Relaxed structures from a DFT study of Si on Os's site at the I2 stacking fault on (0001) in Os (P63/mmc)

They can include metastable forms and reference structures, such as a clean host or a free molecule. Learned potentials proposed many of the starting structures, and made any amorphous part.

A guest at one site (Os143Si), relaxed in r2SCAN:
144
Lattice="8.2144 -4.7426 0 0 9.4852 0 -1.3691 -0.7904 25.9871" pbc="T T T"
Os 6.846 -3.952 2.115
Os 2.737 -1.581 2.112
Os 5.477 -1.582 2.119
Os 1.368 0.79 2.128
Os 4.106 0.791 2.114
Os 6.844 0.79 2.119
Os -0.001 3.161 2.112
Os 2.738 3.161 2.114
Os 5.474 3.161 2.117
Os 1.368 5.534 2.119
Os 4.106 5.532 2.119
Os 0 7.905 2.115
Os 4.107 -2.372 4.278
Os 6.845 -2.371 4.288
Os 0 0 4.275
Os 2.738 0 4.276
Os 5.476 0 4.277
Os 1.369 2.371 4.276
Os 4.106 2.371 4.289
Os 6.845 2.371 4.278
Os 0 4.743 4.278
Os 2.738 4.742 4.277
Os 5.476 4.742 4.278
Os 1.369 7.113 4.288
Os 6.85 -3.953 6.442
Os 2.739 -1.576 6.441
Os 4.105 0.789 6.442
Os 6.847 0.791 6.441
Os 0.004 3.16 6.441
Os 2.735 3.16 6.442
Os 4.108 5.534 6.441
Os 0.001 7.909 6.442
Os 5.48 -1.583 6.453
Os 1.369 0.791 6.453
Os 5.475 3.161 6.451
Os 1.37 5.537 6.453
Os 4.109 -2.371 8.579
Os 6.857 -2.377 8.595
Os 0.013 0.007 8.591
Os 2.73 0.007 8.592
Os 5.479 0.001 8.577
Os 1.37 2.361 8.592
Os 4.098 2.366 8.594
Os 6.846 2.372 8.578
Os 0.001 4.744 8.579
Os 2.741 4.744 8.577
Os 5.478 4.743 8.578
Os 1.37 7.127 8.595
Os 5.469 -1.58 10.742
Os 6.84 0.787 10.738
Os 5.478 3.163 10.743
Os 1.366 5.526 10.742
Os 4.102 5.53 10.738
Os 6.791 -3.969 10.755
Os 2.774 -1.617 10.754
Si 1.367 0.789 10.795
Os 4.153 0.774 10.756
Os -0.014 3.211 10.754
Os 2.747 3.21 10.756
Os -0.042 7.866 10.755
Os 5.506 -3.147 13
Os 1.371 -0.82 13.002
Os 4.098 -0.784 12.988
Os 6.848 -0.814 12.999
Os -0.025 1.598 13.002
Os 2.768 1.598 13.001
Os 5.455 1.593 13
Os 1.371 3.941 12.988
Os 4.107 3.928 13
Os 6.86 3.96 12.99
Os 0.028 6.341 13
Os 2.719 6.338 12.999
Os 6.849 -2.374 15.15
Os 1.368 7.118 15.15
Os 4.106 -2.373 15.161
Os 0.002 0.001 15.158
Os 2.734 0.001 15.157
Os 5.476 -0.001 15.163
Os 1.368 2.367 15.157
Os 4.101 2.368 15.151
Os 6.843 2.369 15.162
Os -0.002 4.743 15.161
Os 2.737 4.743 15.163
Os 5.473 4.742 15.162
Os 5.476 -3.161 17.299
Os 1.368 -0.79 17.305
Os 4.105 -0.79 17.295
Os 6.844 -0.791 17.299
Os 0 1.58 17.305
Os 2.736 1.58 17.305
Os 5.475 1.581 17.299
Os 1.368 3.95 17.295
Os 4.107 3.951 17.299
Os 6.847 3.953 17.294
Os 0 6.323 17.299
Os 2.737 6.322 17.299
Os 4.108 -2.371 19.47
Os 6.846 -2.371 19.465
Os -0.001 0 19.472
Os 2.739 0 19.468
Os 5.476 0 19.471
Os 1.37 2.372 19.468
Os 4.108 2.372 19.465
Os 6.846 2.372 19.469
Os 0.001 4.744 19.47
Os 2.738 4.743 19.471
Os 5.477 4.743 19.469
Os 1.369 7.114 19.465
Os 5.477 -3.162 21.632
Os 1.37 -0.79 21.632
Os 4.108 -0.79 21.626
Os 6.846 -0.79 21.629
Os 0.001 1.581 21.632
Os 2.738 1.581 21.633
Os 5.477 1.581 21.629
Os 1.37 3.953 21.626
Os 4.107 3.953 21.629
Os 6.846 3.953 21.628
Os 0 6.324 21.632
Os 2.739 6.324 21.629
Os 4.107 -2.371 23.787
Os 6.845 -2.371 23.783
Os -0.001 0 23.791
Os 2.739 0 23.786
Os 5.476 0 23.789
Os 1.369 2.372 23.786
Os 4.107 2.371 23.784
Os 6.845 2.371 23.786
Os 0 4.743 23.787
Os 2.737 4.742 23.789
Os 5.476 4.743 23.786
Os 1.369 7.113 23.783
Os 5.476 -3.163 25.949
Os 1.369 -0.791 25.944
Os 4.107 -0.79 25.947
Os 6.845 -0.791 25.949
Os 0 1.581 25.944
Os 2.737 1.58 25.949
Os 5.476 1.581 25.948
Os 1.369 3.952 25.947
Os 4.107 3.952 25.948
Os 6.846 3.953 25.943
Os -0.001 6.324 25.949
Os 2.738 6.323 25.949

A guest at one site (Os143Si), relaxed in r2SCAN:
144
Lattice="8.2144 -4.7426 0 0 9.4852 0 -1.3691 -0.7904 25.9871" pbc="T T T"
Os 6.845 -3.952 2.117
Os 2.735 -1.58 2.127
Os 5.476 -1.581 2.115
Os 1.369 0.791 2.116
Os 4.106 0.791 2.114
Os 6.845 0.791 2.113
Os -0.001 3.159 2.127
Os 2.738 3.161 2.114
Os 5.478 3.163 2.128
Os 1.369 5.533 2.115
Os 4.107 5.533 2.113
Os -0.001 7.904 2.117
Os 4.106 -2.371 4.281
Os 6.845 -2.369 4.271
Os -0.001 0 4.296
Os 2.74 -0.001 4.272
Os 5.476 0 4.275
Os 1.37 2.373 4.272
Os 4.107 2.371 4.28
Os 6.844 2.369 4.273
Os -0.001 4.741 4.281
Os 2.738 4.742 4.275
Os 5.473 4.743 4.273
Os 1.371 7.112 4.271
Os 6.855 -3.958 6.427
Os 2.733 -1.578 6.443
Os 5.477 -1.58 6.443
Os 1.361 0.786 6.428
Os 4.108 0.79 6.443
Os 6.845 0.791 6.443
Os 0 3.156 6.443
Os 2.738 3.162 6.443
Os 5.483 3.166 6.444
Os 1.37 5.533 6.443
Os 4.107 5.532 6.443
Os 0 7.915 6.427
Os 4.108 -2.37 8.581
Os 6.86 -2.363 8.586
Si -0.001 0 8.63
Os 2.738 -0.016 8.586
Os 5.477 0.001 8.584
Os 1.355 2.379 8.586
Os 4.109 2.372 8.579
Os 6.834 2.381 8.587
Os 0.002 4.743 8.581
Os 2.739 4.743 8.584
Os 5.479 4.728 8.587
Os 1.383 7.123 8.586
Os 2.725 -1.581 10.742
Os 5.473 -1.598 10.741
Os 4.092 0.801 10.742
Os 6.857 0.793 10.742
Os 2.74 3.143 10.742
Os -0.007 3.15 10.742
Os 5.477 3.162 10.743
Os 1.353 5.538 10.741
Os 4.115 5.542 10.742
Os 6.811 -3.934 10.781
Os 1.4 0.808 10.782
Os -0.002 7.865 10.781
Os 5.485 -3.168 12.97
Os 1.357 -0.778 12.995
Os 4.126 -0.785 13.008
Os 6.84 -0.774 13.006
Os 0.005 1.564 12.995
Os 2.724 1.573 12.968
Os 5.478 1.568 13.006
Os 1.383 3.966 13.008
Os 4.097 3.96 13.006
Os 6.863 3.962 13
Os -0.002 6.334 12.97
Os 2.749 6.311 13.006
Os 4.104 -2.37 15.163
Os 6.841 -2.373 15.163
Os -0.001 -0.001 15.165
Os 2.738 0.001 15.161
Os 5.475 -0.001 15.157
Os 1.369 2.371 15.161
Os 4.108 2.372 15.164
Os 6.846 2.37 15.161
Os -0.001 4.739 15.163
Os 2.737 4.742 15.157
Os 5.475 4.744 15.161
Os 1.366 7.111 15.163
Os 5.476 -3.161 17.298
Os 1.37 -0.793 17.3
Os 4.106 -0.791 17.308
Os 6.845 -0.792 17.305
Os -0.001 1.583 17.3
Os 2.738 1.581 17.297
Os 5.476 1.581 17.303
Os 1.368 3.951 17.308
Os 4.107 3.952 17.303
Os 6.843 3.951 17.304
Os 0 6.323 17.298
Os 2.737 6.324 17.305
Os 4.108 -2.371 19.471
Os 6.846 -2.372 19.474
Os 0 0 19.468
Os 2.738 0.002 19.47
Os 5.477 0 19.462
Os 1.371 2.37 19.47
Os 4.109 2.372 19.473
Os 6.846 2.373 19.471
Os 0 4.743 19.471
Os 2.739 4.743 19.462
Os 5.478 4.743 19.471
Os 1.369 7.115 19.474
Os 5.477 -3.16 21.628
Os 1.37 -0.79 21.63
Os 4.108 -0.79 21.633
Os 6.846 -0.79 21.631
Os 0.001 1.582 21.63
Os 2.739 1.582 21.628
Os 5.477 1.581 21.63
Os 1.37 3.953 21.633
Os 4.107 3.953 21.63
Os 6.846 3.953 21.64
Os 0.002 6.323 21.628
Os 2.738 6.324 21.631
Os 4.107 -2.371 23.788
Os 6.845 -2.371 23.79
Os 0.001 0 23.782
Os 2.738 0.001 23.787
Os 5.477 0 23.784
Os 1.37 2.371 23.787
Os 4.108 2.372 23.791
Os 6.846 2.371 23.784
Os 0 4.742 23.788
Os 2.738 4.743 23.784
Os 5.476 4.743 23.784
Os 1.369 7.114 23.79
Os 5.477 -3.161 25.943
Os 1.368 -0.791 25.943
Os 4.107 -0.79 25.95
Os 6.845 -0.791 25.948
Os -0.001 1.58 25.943
Os 2.739 1.582 25.946
Os 5.476 1.582 25.943
Os 1.369 3.952 25.95
Os 4.108 3.951 25.943
Os 0.001 6.324 25.943
Os 2.737 6.324 25.948
Os 6.846 3.952 25.958

A guest at one site (Os143Si), relaxed in r2SCAN:
144
Lattice="8.2144 -4.7426 0 0 9.4852 0 -1.3691 -0.7904 25.9871" pbc="T T T"
Os 6.844 -3.952 2.115
Os 2.736 -1.583 2.113
Os 5.476 -1.581 2.119
Os 1.368 0.79 2.135
Os 4.108 0.791 2.114
Os 6.844 0.79 2.113
Os -0.003 3.161 2.113
Os 2.739 3.162 2.114
Os 5.476 3.161 2.117
Os 1.369 5.533 2.119
Os 4.107 5.532 2.113
Os 0 7.903 2.115
Os 4.108 -2.37 4.275
Os 6.846 -2.372 4.277
Os 0.004 0.002 4.268
Os 2.733 0.003 4.267
Os 5.474 -0.002 4.275
Os 1.369 2.366 4.267
Os 4.106 2.37 4.277
Os 6.843 2.374 4.275
Os 0.001 4.742 4.275
Os 2.735 4.742 4.275
Os 5.477 4.74 4.275
Os 1.369 7.115 4.277
Os 6.84 -3.938 6.443
Os 2.73 -1.595 6.444
Os 5.475 -1.58 6.445
Si 1.372 0.792 6.431
Os 4.113 0.805 6.443
Os 6.846 0.791 6.444
Os -0.016 3.162 6.444
Os 2.754 3.16 6.443
Os 5.478 3.163 6.446
Os 1.369 5.532 6.445
Os 4.108 5.533 6.444
Os 0.01 7.892 6.443
Os 4.11 -2.371 8.585
Os 6.85 -2.372 8.583
Os 0.01 0.006 8.591
Os 2.729 0.007 8.591
Os 5.478 -0.001 8.586
Os 1.371 2.359 8.591
Os 4.106 2.371 8.583
Os 6.846 2.372 8.586
Os 0.002 4.745 8.585
Os 2.738 4.744 8.586
Os 5.477 4.742 8.586
Os 1.371 7.118 8.583
Os 5.463 -1.577 10.739
Os 1.363 0.787 10.713
Os 6.839 0.787 10.749
Os 5.483 3.166 10.743
Os 1.366 5.52 10.739
Os 4.101 5.53 10.749
Os 6.839 -3.972 10.753
Os 2.752 -1.575 10.754
Os 4.11 0.768 10.752
Os 0.012 3.171 10.754
Os 2.72 3.175 10.752
Os -0.021 7.909 10.753
Os 5.491 -3.158 12.998
Os 1.373 -0.805 13.006
Os 4.106 -0.787 12.996
Os 6.854 -0.797 12.996
Os -0.01 1.591 13.006
Os 2.756 1.591 13.008
Os 5.468 1.583 12.994
Os 1.371 3.95 12.996
Os 4.105 3.944 12.994
Os 6.852 3.956 12.997
Os 0.01 6.334 12.998
Os 2.737 6.334 12.996
Os 4.106 -2.373 15.163
Os 6.844 -2.372 15.162
Os 0.001 0 15.162
Os 2.736 0 15.159
Os 5.477 -0.001 15.164
Os 1.368 2.369 15.159
Os 4.107 2.371 15.162
Os 6.844 2.369 15.162
Os -0.002 4.743 15.163
Os 2.738 4.744 15.164
Os 5.473 4.742 15.162
Os 1.368 7.113 15.162
Os 5.476 -3.163 17.303
Os 1.369 -0.79 17.303
Os 4.107 -0.79 17.3
Os 6.844 -0.79 17.302
Os 0 1.58 17.303
Os 2.736 1.58 17.303
Os 5.476 1.58 17.301
Os 1.369 3.952 17.3
Os 4.106 3.953 17.301
Os 6.846 3.952 17.3
Os -0.001 6.324 17.303
Os 2.738 6.322 17.302
Os 4.108 -2.37 19.471
Os 6.846 -2.371 19.47
Os 0 0 19.478
Os 2.739 0.001 19.47
Os 5.476 0 19.472
Os 1.37 2.372 19.47
Os 4.108 2.372 19.469
Os 6.846 2.372 19.47
Os 0.001 4.743 19.471
Os 2.738 4.742 19.472
Os 5.477 4.743 19.47
Os 1.37 7.114 19.47
Os 5.476 -3.161 21.632
Os 1.37 -0.79 21.63
Os 4.108 -0.791 21.632
Os 6.846 -0.79 21.632
Os 0.001 1.581 21.63
Os 2.739 1.582 21.633
Os 5.477 1.582 21.631
Os 1.369 3.953 21.632
Os 4.108 3.952 21.631
Os 6.846 3.953 21.629
Os 0 6.323 21.632
Os 2.739 6.324 21.632
Os 4.108 -2.372 23.788
Os 6.844 -2.372 23.784
Os 0 0 23.797
Os 2.737 0.001 23.784
Os 5.476 0 23.789
Os 1.37 2.37 23.784
Os 4.107 2.371 23.787
Os 6.846 2.372 23.784
Os 0 4.743 23.788
Os 2.738 4.743 23.789
Os 5.477 4.743 23.784
Os 1.368 7.113 23.784
Os 1.369 -0.791 25.948
Os 4.106 -0.79 25.947
Os 6.845 -0.79 25.947
Os 0 1.581 25.948
Os 5.476 1.581 25.947
Os 1.369 3.951 25.947
Os 4.107 3.952 25.947
Os 6.845 3.952 25.947
Os 2.738 6.323 25.947
Os 5.477 -3.163 25.955
Os 2.737 1.58 25.956
Os 0 6.324 25.955

A guest at one site (Os143Si), relaxed in r2SCAN:
144
Lattice="8.2144 -4.7426 0 0 9.4852 0 -1.3691 -0.7904 25.9871" pbc="T T T"
Os 6.838 -3.938 2.116
Os 2.729 -1.595 2.116
Os 5.473 -1.58 2.115
Si 1.37 0.791 2.121
Os 4.113 0.804 2.116
Os 6.845 0.79 2.116
Os -0.017 3.161 2.116
Os 2.753 3.16 2.116
Os 5.479 3.163 2.115
Os 1.369 5.53 2.115
Os 4.107 5.533 2.116
Os 0.009 7.891 2.116
Os 4.107 -2.37 4.277
Os 6.848 -2.373 4.273
Os 0.004 0.002 4.288
Os 2.733 0.003 4.287
Os 5.475 -0.001 4.277
Os 1.369 2.365 4.287
Os 4.104 2.37 4.272
Os 6.844 2.373 4.277
Os 0.001 4.742 4.277
Os 2.737 4.742 4.277
Os 5.477 4.741 4.277
Os 1.369 7.117 4.273
Os 6.845 -3.95 6.447
Os 2.738 -1.582 6.448
Os 5.478 -1.582 6.439
Os 1.369 0.791 6.424
Os 4.108 0.793 6.447
Os 6.846 0.791 6.446
Os -0.002 3.162 6.448
Os 2.741 3.162 6.447
Os 5.476 3.161 6.441
Os 1.369 5.535 6.439
Os 4.108 5.534 6.446
Os 0.002 7.903 6.447
Os 4.109 -2.371 8.584
Os 6.847 -2.371 8.577
Os 0.001 0.001 8.584
Os 2.738 0.001 8.585
Os 5.477 0.001 8.585
Os 1.37 2.371 8.585
Os 4.107 2.371 8.577
Os 6.847 2.372 8.584
Os 0.001 4.744 8.584
Os 2.739 4.743 8.585
Os 5.478 4.744 8.584
Os 1.37 7.115 8.577
Os 5.469 -1.578 10.744
Os 1.362 0.787 10.731
Os 6.839 0.787 10.742
Os 5.477 3.162 10.747
Os 1.368 5.525 10.744
Os 4.101 5.53 10.742
Os 6.845 -3.96 10.751
Os 2.739 -1.581 10.752
Os 4.106 0.783 10.751
Os 0.001 3.163 10.752
Os 2.731 3.164 10.751
Os -0.008 7.908 10.751
Os 5.485 -3.159 13.003
Os 1.377 -0.798 13.001
Os 4.108 -0.79 12.995
Os 6.852 -0.795 13
Os -0.002 1.592 13.001
Os 2.745 1.585 13.004
Os 5.475 1.587 12.999
Os 4.112 3.947 12.999
Os 1.37 3.953 12.995
Os 6.845 3.952 12.996
Os 0.007 6.33 13.003
Os 2.737 6.332 13
Os 4.107 -2.373 15.161
Os 6.844 -2.372 15.161
Os -0.001 -0.001 15.166
Os 2.737 0 15.161
Os 5.475 -0.001 15.163
Os 1.369 2.37 15.161
Os 4.106 2.37 15.162
Os 6.845 2.37 15.161
Os -0.001 4.743 15.161
Os 2.736 4.742 15.163
Os 5.475 4.743 15.161
Os 1.368 7.114 15.161
Os 5.475 -3.163 17.305
Os 1.368 -0.79 17.301
Os 4.106 -0.791 17.302
Os 6.844 -0.79 17.303
Os 0 1.58 17.301
Os 2.737 1.58 17.305
Os 5.477 1.58 17.302
Os 1.368 3.952 17.302
Os 4.107 3.953 17.302
Os 6.845 3.952 17.299
Os -0.001 6.323 17.305
Os 2.738 6.322 17.303
Os 4.109 -2.371 19.472
Os 6.845 -2.372 19.467
Os 0 0 19.485
Os 2.738 0.002 19.467
Os 5.477 0 19.474
Os 1.37 2.37 19.467
Os 4.107 2.371 19.47
Os 6.847 2.372 19.468
Os 0 4.744 19.472
Os 2.739 4.743 19.474
Os 5.478 4.744 19.468
Os 1.368 7.114 19.467
Os 5.477 -3.162 21.641
Os 1.37 -0.79 21.631
Os 4.108 -0.789 21.63
Os 6.845 -0.79 21.631
Os 0.001 1.582 21.631
Os 2.738 1.581 21.642
Os 5.478 1.581 21.63
Os 1.37 3.952 21.63
Os 4.108 3.953 21.63
Os 6.846 3.953 21.632
Os 0.001 6.324 21.641
Os 2.738 6.323 21.631
Os 4.108 -2.371 23.791
Os 6.844 -2.371 23.783
Os 0 0 23.806
Os 2.74 0.001 23.783
Os 5.476 0 23.786
Os 1.371 2.372 23.783
Os 4.107 2.371 23.789
Os 6.846 2.37 23.784
Os 0 4.743 23.791
Os 2.738 4.743 23.786
Os 5.475 4.744 23.784
Os 1.368 7.112 23.783
Os 2.739 -3.16 25.946
Os 5.48 -3.163 25.95
Os -1.364 -0.787 25.936
Os 1.364 -0.787 25.936
Os 4.106 -0.791 25.946
Os 0.001 1.575 25.936
Os 2.735 1.579 25.95
Os 5.476 1.583 25.946
Os -1.368 3.952 25.946
Os 1.368 3.952 25.946
Os 4.108 3.951 25.946
Os 0 6.327 25.95

A guest at one site (Os143Si), relaxed in r2SCAN:
144
Lattice="8.2144 -4.7426 0 0 9.4852 0 -1.3691 -0.7904 25.9871" pbc="T T T"
Os 6.848 -3.956 2.125
Os 2.735 -1.581 2.112
Os 5.475 -1.584 2.117
Os 1.363 0.787 2.124
Os 4.104 0.792 2.117
Os 6.846 0.79 2.118
Os -0.001 3.159 2.112
Os 2.738 3.158 2.117
Os 5.477 3.162 2.112
Os 1.366 5.533 2.117
Os 4.108 5.534 2.118
Os -0.002 7.909 2.125
Os 4.105 -2.371 4.271
Os 6.845 -2.37 4.28
Os -0.001 -0.001 4.253
Os 2.739 -0.001 4.279
Os 5.475 0 4.276
Os 1.368 2.372 4.279
Os 4.107 2.371 4.274
Os 6.843 2.37 4.28
Os -0.001 4.741 4.271
Os 2.737 4.742 4.276
Os 5.473 4.741 4.28
Os 1.37 7.113 4.28
Os 6.846 -3.952 6.444
Os 2.738 -1.58 6.435
Os 5.477 -1.579 6.444
Os 1.369 0.79 6.445
Os 4.108 0.789 6.444
Os 6.845 0.791 6.445
Os 0 3.161 6.435
Os 2.738 3.163 6.444
Os 5.477 3.162 6.435
Os 1.371 5.533 6.444
Os 4.108 5.532 6.445
Os 0 7.905 6.444
Os 4.107 -2.37 8.584
Os 6.847 -2.371 8.588
Os 0.001 0 8.575
Os 2.739 0 8.587
Os 5.477 0 8.583
Os 1.369 2.372 8.587
Os 4.109 2.372 8.584
Os 6.845 2.373 8.587
Os 0.001 4.742 8.584
Os 2.739 4.743 8.583
Os 5.478 4.742 8.587
Os 1.37 7.115 8.588
Os 6.838 -3.949 10.748
Os 2.731 -1.584 10.743
Os 5.474 -1.585 10.744
Os 4.103 0.791 10.745
Os 6.844 0.79 10.746
Os -0.006 3.157 10.743
Os 2.736 3.158 10.745
Os 5.469 3.158 10.743
Os 1.364 5.533 10.744
Os 4.107 5.532 10.746
Os -0.001 7.896 10.748
Os 1.368 0.79 10.752
Os 5.478 -3.16 12.998
Os 1.371 -0.786 12.999
Os 4.113 -0.787 13.003
Os 6.848 -0.784 13.002
Os 0.005 1.58 12.999
Os 2.738 1.581 12.997
Os 5.482 1.58 13
Os 1.375 3.955 13.003
Os 4.109 3.957 13
Os 6.852 3.956 13.012
Os 0.002 6.324 12.998
Os 2.745 6.322 13.002
Os 4.106 -2.372 15.163
Os 6.844 -2.371 15.163
Os -0.001 -0.001 15.16
Os 2.737 0 15.163
Os 5.476 0 15.162
Os 1.369 2.371 15.163
Os 4.107 2.371 15.164
Os 6.845 2.371 15.159
Os -0.001 4.741 15.163
Os 2.737 4.742 15.162
Os 5.476 4.742 15.159
Os 1.368 7.113 15.163
Os 5.477 -3.161 17.299
Os 1.368 -0.792 17.299
Os 4.107 -0.791 17.304
Os 6.845 -0.792 17.303
Os -0.002 1.581 17.299
Os 2.739 1.582 17.302
Os 5.475 1.582 17.299
Os 1.369 3.952 17.304
Os 4.108 3.951 17.299
Os 6.846 3.952 17.314
Os 0.001 6.324 17.299
Os 2.736 6.324 17.303
Os 4.108 -2.371 19.472
Os 6.846 -2.373 19.481
Os 0.002 0.001 19.471
Os 2.739 0.001 19.471
Os 5.477 0.001 19.471
Os 1.37 2.372 19.471
Os 4.11 2.373 19.481
Os 6.846 2.371 19.471
Os 0.001 4.743 19.472
Os 2.74 4.743 19.471
Os 5.476 4.744 19.471
Os 1.368 7.115 19.481
Os 5.478 -3.16 21.629
Os 1.371 -0.791 21.629
Os 4.108 -0.79 21.628
Os 6.846 -0.791 21.635
Os 0.001 1.583 21.629
Os 2.739 1.582 21.635
Os 5.476 1.58 21.629
Os 1.37 3.953 21.628
Os 4.107 3.952 21.629
Os 6.846 3.953 21.65
Os 0.003 6.324 21.629
Os 2.738 6.324 21.635
Os 4.106 -2.371 23.784
Os 6.845 -2.375 23.789
Os -0.006 -0.004 23.777
Os 2.738 0.001 23.784
Os 5.477 0 23.784
Os 1.37 2.371 23.784
Os 4.11 2.373 23.789
Os 6.845 2.38 23.777
Os 0 4.742 23.784
Os 2.738 4.743 23.784
Os 5.484 4.738 23.777
Os 1.366 7.115 23.789
Os 5.484 -3.147 25.946
Os 1.377 -0.805 25.946
Os 4.107 -0.79 25.948
Os 6.845 -0.788 25.947
Os -0.009 1.595 25.946
Os 2.736 1.579 25.946
Os 5.46 1.581 25.947
Os 4.099 3.938 25.947
Os 1.369 3.952 25.948
Os 0.017 6.323 25.946
Os 2.74 6.322 25.947
Si 6.844 3.951 25.959
